Relaxed structures: amorphous Hf54Si24Ti11Zr11 oxide

A learned potential made each cell by melting and quenching, and DFT then relaxed it at 0 K.

A cell of the glass, with its volume free (Hf18O68Si8Ti4Zr4), relaxed in r2SCAN+rVV10:
102
Lattice="10.7881 0 0 0 10.7881 0 0 0 10.7881" pbc="T T T"
O 10.595 4.161 0.108
O 5.985 4.647 0.085
O 0.134 7.167 0.262
O 8.312 5.912 0.634
O 6.548 7.577 0.705
O 8.295 10.705 0.661
Hf 0.702 2.379 0.785
Hf 4.01 4.749 0.787
Zr 1.675 9.004 0.873
O 10.666 10.231 1.119
O 5.436 10.339 1.144
O 2.113 3.836 1.403
Hf 0.909 5.667 1.54
Hf 4.727 8.3 1.496
Ti 8.847 4.022 1.609
Si 7.836 7.129 1.619
O 4.188 6.437 1.776
O 8.803 8.4 1.843
Si 9.172 9.972 1.82
O 9.645 2.368 1.966
O 3.126 9.666 2.163
O 4.55 3.569 2.371
O 7.268 3.722 2.415
O 1.271 7.608 2.377
O 10.028 5.071 2.489
O 1.114 1.926 2.755
Ti 4.615 0.1 2.948
O 6.024 1.375 2.9
Si 5.975 2.988 3.045
O 7.368 6.515 3.006
O 3.49 1.4 3.326
O 5.467 8.967 3.255
O 9.286 10.52 3.348
Zr 2.599 3.181 3.4
O 1.808 5.3 3.446
Hf 10.171 1.679 3.854
Hf 1.525 7.175 4.355
O 9.662 7.613 4.363
O 5.89 3.49 4.56
Ti 7.934 6.901 4.678
O 3.338 7.682 4.718
O 8.603 2.18 4.961
O 4.357 10.5 4.998
Hf 5.113 8.483 5.14
O 0.038 0.336 5.272
O 0.559 2.805 5.253
O 3.214 3.619 5.338
O 6.022 6.536 5.268
Hf 9.624 9.412 5.274
O 7.38 8.619 5.383
O 0.808 8.664 5.741
O 8.471 5.587 5.795
O 0.768 5.931 5.854
Hf 5.076 3.268 6.252
O 8.286 10.775 6.329
Si 8.049 1.628 6.38
Hf 1.581 4.171 6.472
Si 4.27 0.054 6.584
O 6.596 2.074 6.805
Hf 0.165 1.519 6.934
Si 5.848 6.383 6.88
Hf 9.901 6.22 6.971
O 9.286 8.304 6.999
O 5.576 9.94 7.046
O 4.112 1.583 7.058
O 4.786 7.597 7.095
O 5.447 4.894 7.263
O 3.032 10.006 7.316
O 9.136 2.222 7.521
O 10.617 4.365 7.672
O 2.81 5.037 7.683
Hf 1.238 8.962 7.711
Hf 7.567 9.215 7.657
O 1.742 2.369 7.79
O 7.092 6.943 7.822
O 10.716 10.562 7.852
O 0.332 7.234 8.392
O 2.685 7.716 8.413
Hf 4.346 8.879 8.787
O 7.414 4.273 8.886
O 8.038 10.785 8.898
O 9.185 5.973 9.104
Ti 3.133 6.072 9.071
Zr 3.378 1.875 9.21
Hf 9.471 3.648 9.204
O 4.475 0.063 9.371
O 6.305 8.946 9.354
O 4.875 6.544 9.528
O 9.095 8.528 9.644
Si 10.101 7.247 9.68
O 3.71 3.713 9.796
Hf 6.93 6.28 9.795
O 0.97 9.506 9.758
Hf 9.887 10.543 9.838
O 10.335 1.781 9.867
O 5.846 2.084 9.929
Si 6.72 3.41 10.106
Zr 6.412 0.084 10.314
O 2.158 1.374 10.658
O 2.362 5.838 10.708
O 3.476 8.594 10.674
O 8.147 3.03 10.785

A cell of the glass, with its volume free (Hf18O66Si8Ti3Zr4), relaxed in r2SCAN+rVV10:
99
Lattice="10.8585 0 0 0 10.8585 0 0 0 10.8585" pbc="T T T"
O 6.724 0.445 0.009
O 0.65 3.374 0.021
O 2.355 1.646 0.122
Hf 10.7 5.208 0.196
Zr 7.825 4.037 0.313
O 3.997 4.05 0.5
O 8.979 9.594 0.586
O 10.509 7.317 0.672
O 4.897 7.068 0.752
Hf 8.804 0.746 0.905
O 2.416 8.486 0.94
Hf 2.69 10.646 0.856
Hf 2.301 3.4 1.17
O 8.225 2.57 1.433
O 6.407 5.1 1.394
O 1.553 5.42 1.383
Hf 5.708 10.329 1.538
O 9.247 5.034 1.667
O 4.196 0.818 1.942
O 6.788 8.755 1.907
O 10.316 0.651 2.122
Hf 1.171 7.453 2.162
Hf 6.575 6.917 2.32
O 7.043 0.668 2.566
O 1.873 0.01 2.722
O 0.142 8.98 2.846
O 4.252 9.435 2.996
O 2.39 2.639 3.063
Si 0.288 10.565 3.104
O 5.114 6.915 3.631
O 5.414 2.816 3.678
Hf 9.415 5.173 3.733
O 0.288 6.232 3.711
Si 6.373 1.529 3.761
O 7.998 6.74 3.798
O 2.561 7.459 3.789
Hf 3.487 0.706 3.899
Si 4.055 8.148 3.957
O 9.628 3.25 4.282
O 3.446 4.728 4.41
Si 2.508 3.363 4.519
O 0.01 0.126 4.623
O 5.481 0.366 4.551
O 7.413 4.268 4.578
O 7.469 1.704 4.983
Hf 5.446 4.539 5.027
O 1.198 4.046 5.103
Si 8.348 3.081 5.235
Hf 1.761 5.972 5.168
O 2.626 10.477 5.301
O 3.173 2.193 5.408
O 4.242 8.568 5.509
O 9.333 5.569 5.808
Hf 8.062 7.14 5.898
O 9.496 8.463 5.946
O 6.13 6.177 6.098
Hf 10.415 10.136 6.296
Hf 6.624 10.765 6.347
O 6.704 8.797 6.402
O 8.66 0.25 6.576
O 5.22 3.508 6.611
O 3.287 6.304 6.667
O 8.554 3.192 6.846
O 0.75 5.877 6.875
O 4.731 0.376 7.003
Ti 3.077 10.246 7.012
Hf 4.961 7.541 7.054
O 1.267 9.267 7.21
Zr 3.941 2.313 7.624
Hf 9.898 4.893 7.751
O 2.411 0.887 7.949
O 10.672 0.385 8.029
O 8.295 6.41 7.953
Hf 8.997 1.593 8.178
O 10.61 2.993 8.201
O 3.842 8.888 8.203
O 7.014 0.582 8.267
O 2.562 3.606 8.416
Zr 2.244 5.614 8.352
O 6.065 7.639 8.83
Ti 0.833 9.044 8.983
O 0.421 5.577 9.188
Si 7.276 6.643 9.215
O 4.942 1.956 9.336
O 9.981 8.511 9.252
Zr 0.942 1.706 9.359
O 3.964 6.116 9.412
O 1.905 7.629 9.364
Si 6.407 1.373 9.566
O 7.537 2.558 9.598
O 6.54 5.239 9.698
O 9.145 4.672 9.796
O 9.817 1.281 10.126
O 1.383 10.366 10.113
Hf 3.757 8.082 10.165
O 8.066 7.216 10.552
Si 9.36 8.237 10.747
Ti 5.023 5.409 10.848
O 4.389 9.887 10.857

A cell of the glass, with its volume free (Hf18O66Si8Ti4Zr3), relaxed in r2SCAN+rVV10:
99
Lattice="10.6179 0 0 0 10.6179 0 0 0 10.6179" pbc="T T T"
O 9.799 7.083 0.228
O 0.867 9.397 0.165
O 5.089 9.791 0.245
O 7.106 8.144 0.262
Zr 2.018 3.643 0.393
O 6.109 5.695 0.407
O 4.032 4.103 0.74
Hf 2.97 8.869 0.654
O 0.374 2.147 0.793
Hf 7.931 6.08 0.813
O 8.471 2.273 1.037
O 0.398 4.737 1.082
O 2.676 0.323 1.313
O 3.699 6.942 1.298
O 4.497 1.902 1.583
Ti 10.238 8.195 1.708
Hf 0.675 0.373 1.759
O 9.639 9.862 1.852
Hf 6.506 9.194 1.963
O 1.537 8.22 2.129
Si 4.756 3.517 2.181
O 6.918 0.541 2.272
Si 7.478 2.03 2.304
O 6.424 3.316 2.312
O 8.269 7.647 2.255
Zr 10.133 3.406 2.434
O 8.535 4.877 2.447
O 2.232 3.165 2.478
Si 4.361 6.576 2.717
O 4.473 9.631 2.663
O 4.753 5.041 2.899
O 5.683 7.499 2.866
Zr 3.602 0.838 3.209
O 0.033 1.498 3.255
O 8.43 2.596 3.564
O 10.265 7.77 3.614
O 1.775 10.327 3.634
O 4.412 2.806 3.799
O 3.478 7.283 3.926
Ti 7.481 4.433 4.024
Si 1.924 3.462 4.072
O 0.4 4.026 4.078
Ti 8.332 7.704 4.116
O 7.075 9.047 4.128
Hf 1.627 8.271 4.204
O 7.311 6.168 4.256
Hf 5.015 8.663 4.641
O 4.732 0.196 4.833
O 2.141 2 4.789
O 2.78 4.663 4.76
O 6.615 2.833 5.017
Hf 0.417 0.689 5.129
O 9.057 0.447 5.164
Si 5.05 3.22 5.302
O 5.343 4.776 5.609
O 1.268 6.701 5.623
O 0.437 9.292 5.575
O 8.661 4.358 5.66
O 3.223 9.097 5.802
Hf 8.304 2.019 5.942
O 8.904 7.084 5.898
Si 2.243 5.456 6.085
O 5.398 7.549 6.191
O 10.392 2.192 6.436
O 4.267 2.428 6.457
Hf 3.972 0.464 6.644
Si 8.71 5.64 6.709
O 6.727 0.968 6.774
O 3.409 6.18 6.943
Hf 10.548 7.9 6.922
O 1.606 4.306 6.999
O 1.95 0.632 7.139
Ti 5.537 5.744 7.206
O 7.353 5.601 7.533
Hf 3.652 8.058 7.607
Hf 1.281 2.53 7.78
O 9.973 5.939 7.783
O 4.876 9.752 7.847
O 1.636 8.281 7.926
O 9.858 9.12 8.235
O 8.089 2.331 8.337
Si 6.892 1.178 8.361
O 4.867 4.723 8.506
O 5.425 7.195 8.653
Hf 0.906 10.037 8.869
O 0 1.216 8.97
O 5.509 1.595 9.107
O 7.44 10.471 9.111
O 0.362 3.659 9.239
Hf 6.168 8.981 9.361
O 2.664 2.345 9.499
O 2.899 10.255 9.525
O 3.369 7.741 9.674
Hf 0.092 5.627 9.774
Hf 9.376 2.614 9.886
O 2.154 5.394 9.947
Hf 4.336 5.856 10.082
O 8.866 4.684 10.179
Hf 4.034 1.091 10.328

A cell of the glass, with its volume free (Hf18O68Si8Ti4Zr4), relaxed in r2SCAN+rVV10:
102
Lattice="10.7995 0 0 0 10.7995 0 0 0 10.7995" pbc="T T T"
O 3.096 8.657 0.111
O 5.741 8.853 0.137
O 6.523 2.34 0.185
O 9.293 3.661 0.192
Hf 0.445 3.939 0.209
O 10.598 0.258 0.339
O 2.451 4.864 0.304
O 7.601 0.112 0.661
O 1.043 7.88 0.849
O 4.902 0.443 0.872
Hf 7.786 4.753 0.932
Hf 4.37 5.1 0.947
O 9.277 8.712 0.993
O 6.344 6.695 1.118
Si 6.396 1.031 1.16
O 1.404 2.399 1.417
O 9.159 6.204 1.411
O 4.099 3.036 1.585
Hf 3.205 1.273 1.793
O 1.919 10.341 1.769
Ti 5.958 8.336 2.012
O 0.465 4.721 2.072
Ti 0.199 0.716 2.17
O 5.983 4.535 2.17
O 3.677 6.605 2.197
Hf 2.638 8.435 2.227
O 4.427 9.214 2.441
O 9.725 1.842 2.521
Si 9.068 8.932 2.601
O 6.587 1.569 2.698
O 7.443 9.183 2.744
O 8.386 4.256 2.892
O 10.162 10.075 2.975
Hf 9.851 5.611 3.296
Hf 5.19 3.33 3.448
Hf 1.413 3.546 3.447
O 1.761 1.454 3.556
O 3.316 4.336 3.641
O 4.272 1.341 3.673
O 9.424 7.721 3.685
O 5.748 7.434 3.806
Hf 8.817 2.627 4.09
O 0.906 5.934 4.203
O 2.512 7.897 4.192
O 10.437 3.762 4.296
Hf 4.065 6.235 4.268
O 8.307 0.606 4.71
Hf 6.23 0.823 4.73
O 6.87 2.903 4.779
O 5.361 4.865 4.929
O 5.429 9.865 5.043
Si 1.587 6.964 5.211
Si 5.87 8.33 5.201
Zr 2.964 1.333 5.438
O 9.221 5.779 5.372
O 1.746 2.943 5.609
O 4.853 2.094 5.94
Hf 9.215 7.812 5.858
O 7.314 8.229 5.86
O 2.142 10.39 5.872
O 2.768 6.113 5.955
O 4.725 7.484 5.977
O 9.59 2.241 6.097
O 0.614 7.878 6.11
O 9.697 9.685 6.45
Ti 8.974 0.584 6.544
Zr 5.977 3.865 6.558
O 7.001 0.81 6.683
Si 9.175 5.275 6.968
O 7.758 4.512 7.071
Zr 0.577 2.685 7.239
Zr 0.952 9.714 7.252
O 10.426 4.398 7.477
O 0.017 0.722 7.62
Ti 3.976 6.75 7.599
O 9.226 6.78 7.62
O 2.632 1.668 7.656
O 4.91 5.201 7.675
Si 6.779 1.03 8.259
O 2.343 6.95 8.344
O 6.406 2.643 8.444
O 4.981 8.175 8.518
O 8.304 0.618 8.668
O 2.337 9.707 8.734
O 5.563 0.263 8.89
Si 2.721 2.007 9.236
O 1.323 2.89 9.348
O 10.598 8.987 9.413
O 4.081 2.85 9.598
O 7.966 8.457 9.61
Hf 4.37 9.732 9.741
Si 5.656 3.091 9.849
Hf 6.296 7.159 9.915
O 7.988 5.956 9.98
O 0.277 5.817 10.057
O 4.252 6.413 10.186
Hf 8.891 10.142 10.228
O 2.73 0.766 10.337
O 5.935 4.595 10.332
Hf 2.171 6.679 10.29
Hf 9.552 7.136 10.382
Hf 1.314 9.774 10.549

A cell of the glass, with its volume free (Hf18O66Si8Ti3Zr4), relaxed in r2SCAN+rVV10:
99
Lattice="10.5208 0 0 0 10.5208 0 0 0 10.5208" pbc="T T T"
O 10.137 9.048 0.199
Hf 5.052 9.913 0.175
O 3.188 2.924 0.265
O 0.029 3.598 0.276
O 3.227 0.36 0.377
Hf 3.476 7.215 0.418
O 4.649 5.48 0.498
Ti 8.307 9.713 0.614
O 8.801 0.921 0.971
O 10.294 6.518 1.127
Si 3.297 1.691 1.316
O 8.319 3.288 1.273
O 1.796 8.736 1.406
Hf 10.281 2.16 1.649
O 4.394 8.627 1.638
O 7.302 5.986 1.747
O 6.593 10.148 1.656
Zr 6.599 2.03 1.762
Hf 9.086 5.107 2.025
O 4.615 1.507 2.19
O 1.916 1.752 2.244
O 3.058 6.577 2.246
Hf 0.009 8.095 2.227
O 8.699 8.996 2.38
O 5.818 3.71 2.707
Hf 4.151 5.02 3.046
O 10.343 3.685 3.058
Ti 6.946 9.069 3.301
O 2.476 4.182 3.356
Hf 3.37 8.308 3.439
O 0.041 0.807 3.524
O 7.681 1.978 3.498
O 9.533 6.65 3.484
Si 1.706 0.937 3.691
O 1.283 7.904 3.748
O 2.606 10.187 3.672
O 7.983 4.819 4.022
O 7.067 7.421 4.033
O 5.184 9.286 4.073
Si 8.238 6.389 4.423
O 4.249 6.538 4.423
O 7.547 10.161 4.572
Hf 6.546 3.445 4.665
Hf 1.145 4.025 4.806
Hf 8.982 1.111 4.876
O 2.022 1.968 4.894
O 4.612 4.027 4.951
O 5.421 1.645 5.197
Si 1.232 7.514 5.333
O 1.031 5.921 5.36
Ti 5.583 10.399 5.52
O 10.085 2.861 5.749
O 2.674 8.243 5.661
O 8.515 6.512 6.011
O 0.043 8.33 6.019
O 7.794 2.37 6.053
O 6.369 5.085 6.144
Zr 3.58 2.236 6.314
O 2.658 4.116 6.333
Hf 4.247 5.638 6.339
O 3.937 0.002 6.352
O 9.71 0.18 6.5
Si 7.607 5.641 7.025
O 5.182 7.906 7.039
O 6.778 10.235 6.982
Si 9.061 2.882 7.093
Si 10.186 9.333 7.233
Hf 3.509 8.838 7.515
O 8.444 4.37 7.575
O 2.75 6.745 7.584
O 2.453 1.751 7.937
O 5.007 2.594 7.876
O 9.02 8.608 8.13
O 4.795 5.304 8.226
O 0.157 6.052 8.206
O 1.006 9.446 8.204
O 10.284 3.013 8.263
O 7.241 6.545 8.297
Hf 6.758 8.572 8.344
Hf 6.345 1.182 8.407
O 8.176 2.027 8.406
Si 1.725 5.99 8.597
O 4.999 10.057 8.642
O 2.368 4.559 9.055
Zr 1.446 2.721 9.29
Hf 4.623 3.905 9.518
O 3.195 8.817 9.585
Zr 8.705 3.571 9.737
Hf 9.806 7.166 9.667
O 7.177 10.142 9.664
O 6.607 4.084 9.91
O 1.633 6.892 9.975
O 5.483 7.85 9.991
O 8.727 5.493 10.161
Hf 1.514 9.803 10.231
O 7.941 7.894 10.337
O 5.77 1.583 10.354
O 0.782 1.156 10.519
Hf 6.671 6.151 10.455

A cell of the glass, with its volume free (Hf18O66Si8Ti4Zr3), relaxed in r2SCAN+rVV10:
99
Lattice="10.7179 0 0 0 10.7179 0 0 0 10.7179" pbc="T T T"
O 8.723 5.886 0.247
O 3.956 4.949 0.264
O 3.577 1.984 0.402
O 9.184 9.928 0.371
O 4.522 7.761 0.611
O 0.703 4.892 0.715
O 0.572 1.554 0.797
O 6.488 4.444 1.029
Si 3.727 6.413 1.071
O 1.646 9.048 1.164
Hf 4.976 1.295 1.61
Hf 10.146 8.584 1.629
O 4.199 10.137 1.602
O 9.333 1.359 2.08
O 6.827 1.782 2.053
O 2.469 6.291 2.134
Si 1.009 5.629 2.183
O 8.319 8.248 2.248
Si 2.694 9.819 2.181
O 10.671 6.829 2.325
O 2.082 0.586 2.442
Si 0.405 0.99 2.373
Si 5.724 4.794 2.392
O 4.82 6.124 2.376
O 4.766 3.469 2.87
O 10.647 10.152 2.851
Si 7.983 1.406 3.054
O 0.854 4.557 3.373
O 2.818 8.886 3.495
O 6.709 5.131 3.643
O 7.602 0.006 3.898
O 4.948 1.188 3.878
O 0.294 1.657 3.898
O 5.701 8.756 3.859
Hf 7.688 8.645 3.99
O 8.204 2.495 4.221
Si 4.362 2.685 4.268
Ti 4.074 7.938 4.361
O 2.786 2.597 4.642
O 9.557 8.992 4.848
Ti 10.507 10.608 4.833
Hf 0.889 3.361 4.904
O 8.193 6.799 4.999
Si 7.049 5.647 5.108
O 3.267 6.58 5.223
Hf 5.739 10.557 5.429
O 4.839 3.355 5.681
O 4.28 8.988 5.865
O 1.134 10.247 5.856
O 7.398 4.374 6.013
O 5.887 6.263 6.122
O 9.6 0.856 6.155
Hf 8.278 2.511 6.167
O 9.994 3.694 6.226
O 0.425 6.566 6.192
O 6.957 8.967 6.247
O 4.06 0.686 6.263
Hf 9.602 7.666 6.374
O 6.797 1.152 6.542
O 1.931 4.313 6.485
O 1.124 2.096 6.67
Hf 3.174 2.36 6.925
Hf 2.257 6.357 6.883
Zr 5.706 4.331 7.393
Hf 0.322 0.362 7.633
O 10.069 9.219 7.59
Hf 3.589 9.793 7.605
Hf 6.416 7.601 7.736
O 2.13 8.255 7.861
Hf 0.38 3.715 7.956
O 8.487 7.279 7.995
O 2.41 0.743 8.111
O 7.315 3.172 8.098
O 3.775 5.31 8.054
O 4.794 2.664 8.248
O 5.342 10.479 8.318
O 4.666 8.148 8.502
O 1.106 5.551 8.699
Zr 6.518 1.331 8.798
O 6.469 5.628 8.776
O 8.393 0.277 8.884
O 10.56 1.959 8.937
O 2.171 3.165 9.058
O 9.562 4.468 9.139
Hf 8.904 9.018 9.268
Ti 2.831 4.952 9.588
O 6.969 8.599 9.554
O 0.613 10.336 9.564
O 3.191 9.949 9.836
Hf 1.718 8.517 9.861
Hf 2.1 1.3 10.099
Hf 7.603 4.488 10.066
Ti 10.335 5.776 10.241
O 10.464 7.79 10.256
Hf 5.153 9.293 10.279
O 7.869 2.457 10.371
O 2.508 6.728 10.383
Zr 9.362 1.199 10.567
O 5.894 0.492 10.67
